Relaxed crystal structures

Sc5HfTaN8 (Immm), relaxed in r2SCAN:
{"group": "Immm", "cell": {"a": 6.32, "b": 6.329, "c": 9.001}, "sites": [["Ta", "2a", 0, 0, 0], ["Hf", "2b", 0, 0.5, 0.5], ["Sc", "2d", 0.5, 0, 0.5], ["Sc", "8k", 0.25, 0.25, 0.25], ["N", "4j", 0.5, 0, 0.247], ["N", "4i", 0, 0, 0.2309], ["N", "8n", 0.2372, 0.2315, 0]]}

Sc7WN9 (P312), relaxed in r2SCAN:
{"group": "P312", "cell": {"a": 5.474, "c": 7.609}, "sites": [["W", "1a", 0, 0, 0], ["Sc", "1c", "1/3", "2/3", 0], ["Sc", "6l", 0.6682, 0.0054, 0.3286], ["N", "6l", 0.2923, 0.9787, 0.1619], ["N", "1b", 0, 0, 0.5], ["N", "1d", "1/3", "2/3", 0.5], ["N", "1f", "2/3", "1/3", 0.5]]}

Ca2Sc8N9 (R-3m), relaxed in r2SCAN:
{"group": "R-3m", "cell": {"a": 3.22, "c": 81.624}, "sites": [["N", "3a", 0, 0, 0], ["Sc", "6c", 0, 0, 0.3492], ["N", "6c", 0, 0, 0.6983], ["Sc", "6c", 0, 0, 0.0475], ["N", "6c", 0, 0, 0.3966], ["Sc", "6c", 0, 0, 0.7458], ["N", "6c", 0, 0, 0.095], ["Sc", "6c", 0, 0, 0.4441], ["N", "6c", 0, 0, 0.7933], ["Ca", "6c", 0, 0, 0.1428]]}

LuSc5WN8 (Immm), relaxed in r2SCAN:
{"group": "Immm", "cell": {"a": 6.396, "b": 6.319, "c": 9.008}, "sites": [["W", "2a", 0, 0, 0], ["Lu", "2b", 0, 0.5, 0.5], ["Sc", "2d", 0.5, 0, 0.5], ["Sc", "8k", 0.25, 0.25, 0.25], ["N", "4j", 0.5, 0, 0.2534], ["N", "4i", 0, 0, 0.2274], ["N", "8n", 0.2234, 0.2303, 0]]}

NaMgSc8N9 (R3m), no spin, relaxed in r2SCAN:
{"group": "R3m", "cell": {"a": 3.197, "c": 79.99}, "sites": [["N", "3a", 0, 0, 0], ["Sc", "3a", 0, 0, 0.3489], ["N", "3a", 0, 0, 0.6991], ["Sc", "3a", 0, 0, 0.048], ["N", "3a", 0, 0, 0.3981], ["Sc", "3a", 0, 0, 0.7471], ["N", "3a", 0, 0, 0.0972], ["Sc", "3a", 0, 0, 0.4462], ["N", "3a", 0, 0, 0.7964], ["Mg", "3a", 0, 0, 0.1416], ["Sc", "3a", 0, 0, 0.6499], ["N", "3a", 0, 0, 0.301], ["Sc", "3a", 0, 0, 0.9508], ["N", "3a", 0, 0, 0.602], ["Sc", "3a", 0, 0, 0.2517], ["N", "3a", 0, 0, 0.9033], ["Sc", "3a", 0, 0, 0.5521], ["N", "3a", 0, 0, 0.2052], ["Na", "3a", 0, 0, 0.8536]]}

CuSc6Hf2N9 (R-3m), relaxed in r2SCAN:
{"group": "R-3m", "cell": {"a": 3.212, "c": 71.742}, "sites": [["N", "3a", 0, 0, 0], ["Sc", "6c", 0, 0, 0.6847], ["N", "6c", 0, 0, 0.3694], ["Sc", "6c", 0, 0, 0.0541], ["N", "6c", 0, 0, 0.7388], ["Sc", "6c", 0, 0, 0.4235], ["N", "6c", 0, 0, 0.108], ["Hf", "6c", 0, 0, 0.7947], ["N", "6c", 0, 0, 0.4743], ["Cu", "3b", 0, 0, 0.5]]}

KSc6Hf2N9 (P-3m1), relaxed in r2SCAN:
{"group": "P-3m1", "cell": {"a": 3.208, "c": 24.597}, "sites": [["N", "1a", 0, 0, 0], ["Sc", "2d", "1/3", "2/3", 0.0526], ["N", "2d", "1/3", "2/3", 0.8948], ["Sc", "2c", 0, 0, 0.1578], ["N", "2d", "1/3", "2/3", 0.2104], ["Sc", "2d", "1/3", "2/3", 0.7369], ["N", "2c", 0, 0, 0.3152], ["Hf", "2d", "1/3", "2/3", 0.3733], ["N", "2d", "1/3", "2/3", 0.5866], ["K", "1b", 0, 0, 0.5]]}

NaSc6Hf2N9 (R3m), relaxed in r2SCAN:
{"group": "R3m", "cell": {"a": 3.197, "c": 72.151}, "sites": [["N", "3a", 0, 0, 0], ["Sc", "3a", 0, 0, 0.6844], ["N", "3a", 0, 0, 0.3692], ["Sc", "3a", 0, 0, 0.0537], ["N", "3a", 0, 0, 0.7385], ["Sc", "3a", 0, 0, 0.4229], ["N", "3a", 0, 0, 0.1075], ["Hf", "3a", 0, 0, 0.7939], ["N", "3a", 0, 0, 0.4744], ["Na", "3a", 0, 0, 0.1651], ["Sc", "3a", 0, 0, 0.3152], ["N", "3a", 0, 0, 0.6308], ["Sc", "3a", 0, 0, 0.946], ["N", "3a", 0, 0, 0.2615], ["Sc", "3a", 0, 0, 0.5767], ["N", "3a", 0, 0, 0.8924], ["Hf", "3a", 0, 0, 0.2058], ["N", "3a", 0, 0, 0.5253]]}

NaSc6Hf2N9 (P-6m2), no spin, relaxed in r2SCAN:
{"group": "P-6m2", "cell": {"a": 3.195, "c": 24.069}, "sites": [["N", "1a", 0, 0, 0], ["Sc", "2h", "1/3", "2/3", 0.0571], ["N", "2i", "2/3", "1/3", 0.1107], ["Sc", "2g", 0, 0, 0.1646], ["N", "2h", "1/3", "2/3", 0.2184], ["Sc", "2i", "2/3", "1/3", 0.2724], ["N", "2g", 0, 0, 0.3257], ["Hf", "2h", "1/3", "2/3", 0.3852], ["N", "2i", "2/3", "1/3", 0.4264], ["Na", "1b", 0, 0, 0.5]]}

NaSc7Hf2N10 (R3m), no spin, relaxed in r2SCAN:
{"group": "R3m", "cell": {"a": 3.195, "c": 79.964}, "sites": [["Na", "3a", 0, 0, -0.0002], ["N", "3a", 0, 0, 0.6886], ["Hf", "3a", 0, 0, 0.3675], ["N", "3a", 0, 0, 0.053], ["Sc", "3a", 0, 0, 0.4034], ["N", "3a", 0, 0, 0.7528], ["Sc", "3a", 0, 0, 0.1025], ["N", "3a", 0, 0, 0.452], ["Sc", "3a", 0, 0, 0.8015], ["N", "3a", 0, 0, 0.151], ["Sc", "3a", 0, 0, 0.5006], ["N", "3a", 0, 0, 0.8501], ["Sc", "3a", 0, 0, 0.1997], ["N", "3a", 0, 0, 0.5492], ["Sc", "3a", 0, 0, 0.8988], ["N", "3a", 0, 0, 0.2483], ["Sc", "3a", 0, 0, 0.5979], ["N", "3a", 0, 0, 0.9472], ["Hf", "3a", 0, 0, 0.2985], ["N", "3a", 0, 0, 0.6442]]}

NaSc7Hf2N10 (R3m), relaxed in LDA:
{"group": "R3m", "cell": {"a": 3.148, "c": 78.699}, "sites": [["Na", "3a", 0, 0, -0.0002], ["N", "3a", 0, 0, 0.6884], ["Hf", "3a", 0, 0, 0.3675], ["N", "3a", 0, 0, 0.053], ["Sc", "3a", 0, 0, 0.4036], ["N", "3a", 0, 0, 0.7529], ["Sc", "3a", 0, 0, 0.1026], ["N", "3a", 0, 0, 0.452], ["Sc", "3a", 0, 0, 0.8016], ["N", "3a", 0, 0, 0.1511], ["Sc", "3a", 0, 0, 0.5007], ["N", "3a", 0, 0, 0.8501], ["Sc", "3a", 0, 0, 0.1997], ["N", "3a", 0, 0, 0.5492], ["Sc", "3a", 0, 0, 0.8988], ["N", "3a", 0, 0, 0.2483], ["Sc", "3a", 0, 0, 0.5979], ["N", "3a", 0, 0, 0.9472], ["Hf", "3a", 0, 0, 0.2985], ["N", "3a", 0, 0, 0.6444]]}

NaSc7Zr2N10 (R3m), relaxed in LDA:
{"group": "R3m", "cell": {"a": 3.16, "c": 78.765}, "sites": [["Na", "3a", 0, 0, -0.0002], ["N", "3a", 0, 0, 0.6883], ["Zr", "3a", 0, 0, 0.3677], ["N", "3a", 0, 0, 0.0533], ["Sc", "3a", 0, 0, 0.4038], ["N", "3a", 0, 0, 0.7531], ["Sc", "3a", 0, 0, 0.1027], ["N", "3a", 0, 0, 0.4521], ["Sc", "3a", 0, 0, 0.8017], ["N", "3a", 0, 0, 0.1511], ["Sc", "3a", 0, 0, 0.5007], ["N", "3a", 0, 0, 0.8501], ["Sc", "3a", 0, 0, 0.1997], ["N", "3a", 0, 0, 0.5491], ["Sc", "3a", 0, 0, 0.8986], ["N", "3a", 0, 0, 0.2481], ["Sc", "3a", 0, 0, 0.5976], ["N", "3a", 0, 0, 0.9469], ["Zr", "3a", 0, 0, 0.2984], ["N", "3a", 0, 0, 0.6446]]}

NaSc7HfTiN10 (R3m), relaxed in LDA:
{"group": "R3m", "cell": {"a": 3.118, "c": 78.265}, "sites": [["Na", "3a", 0, 0, -0.0003], ["N", "3a", 0, 0, 0.6887], ["Ti", "3a", 0, 0, 0.3662], ["N", "3a", 0, 0, 0.0505], ["Sc", "3a", 0, 0, 0.401], ["N", "3a", 0, 0, 0.7506], ["Sc", "3a", 0, 0, 0.1003], ["N", "3a", 0, 0, 0.45], ["Sc", "3a", 0, 0, 0.7997], ["N", "3a", 0, 0, 0.1494], ["Sc", "3a", 0, 0, 0.4991], ["N", "3a", 0, 0, 0.8488], ["Sc", "3a", 0, 0, 0.1985], ["N", "3a", 0, 0, 0.5482], ["Sc", "3a", 0, 0, 0.8979], ["N", "3a", 0, 0, 0.2476], ["Sc", "3a", 0, 0, 0.5973], ["N", "3a", 0, 0, 0.9469], ["Hf", "3a", 0, 0, 0.2982], ["N", "3a", 0, 0, 0.6445]]}

KSc6Zr2N9 (P-3m1), relaxed in r2SCAN:
{"group": "P-3m1", "cell": {"a": 3.222, "c": 24.631}, "sites": [["N", "1a", 0, 0, 0], ["Sc", "2d", "1/3", "2/3", 0.0524], ["N", "2d", "1/3", "2/3", 0.8951], ["Sc", "2c", 0, 0, 0.1573], ["N", "2d", "1/3", "2/3", 0.2097], ["Sc", "2d", "1/3", "2/3", 0.7378], ["N", "2c", 0, 0, 0.3141], ["Zr", "2d", "1/3", "2/3", 0.373], ["N", "2d", "1/3", "2/3", 0.5863], ["K", "1b", 0, 0, 0.5]]}

KSc6Zr2N9 (P63/mmc), relaxed in r2SCAN:
{"group": "P6_3/mmc", "cell": {"a": 3.222, "c": 49.259}, "sites": [["N", "2a", 0, 0, 0], ["Sc", "4f", "1/3", "2/3", 0.0262], ["N", "4f", "1/3", "2/3", 0.9476], ["Sc", "4e", 0, 0, 0.0786], ["N", "4f", "1/3", "2/3", 0.1049], ["Sc", "4f", "1/3", "2/3", 0.8689], ["N", "4e", 0, 0, 0.157], ["Zr", "4f", "1/3", "2/3", 0.1865], ["N", "4f", "1/3", "2/3", 0.7932], ["K", "2b", 0, 0, 0.25]]}

KSc6Zr2N9 (Cmmm), relaxed in r2SCAN:
{"group": "Cmmm", "cell": {"a": 4.4, "b": 24.766, "c": 4.349}, "sites": [["N", "2a", 0, 0, 0], ["K", "2c", 0.5, 0, 0.5], ["Zr", "4i", 0, 0.0818, 0], ["N", "4i", 0, 0.3966, 0], ["N", "4j", 0, 0.1069, 0.5], ["Sc", "4j", 0, 0.3835, 0.5], ["N", "4i", 0, 0.2084, 0], ["N", "4j", 0, 0.2998, 0.5], ["Sc", "4i", 0, 0.2951, 0], ["Sc", "4j", 0, 0.2009, 0.5]]}
